Relaxed crystal structures

Fe5O6F2 (C2), relaxed in r2SCAN+U:
{"group": "I2", "cell": {"a": 5.793, "b": 5.928, "c": 8.766, "beta": 91.45}, "sites": [["Fe", "4c", 0.2587, 0.99, 0.8669], ["Fe", "2b", 0.5, 0.5091, 0], ["Fe", "4c", 0.2608, 0.2492, 0.2826], ["O", "4c", 0.0138, -0.0013, 0.2559], ["O", "4c", 0.472, -0.0023, 0.2417], ["O", "4c", 0.2564, 0.7554, 0.002], ["F", "4c", 0.2612, 0.2453, 0.003]]}

BiFe3O6 (R3), relaxed in r2SCAN+U:
{"group": "R3", "cell": {"a": 5.305, "c": 13.982}, "sites": [["Bi", "3a", 0, 0, 0], ["Fe", "3a", 0, 0, 0.2218], ["Fe", "3a", 0, 0, 0.5182], ["Fe", "3a", 0, 0, 0.7295], ["O", "9b", 0.428, 0.024, 0.9563], ["O", "9b", -0.0114, 0.6414, 0.4607]]}

FeO(OH) (P31m), relaxed in r2SCAN+U:
{"group": "P31m", "cell": {"a": 5.097, "c": 4.463}, "sites": [["Fe", "1a", 0, 0, 0], ["Fe", "2b", "1/3", "2/3", 0.435], ["O", "3c", 0.3359, 0, 0.2125], ["O", "3c", 0.6531, 0, 0.7225], ["H", "3c", 0.5287, 0, 0.8934]]}
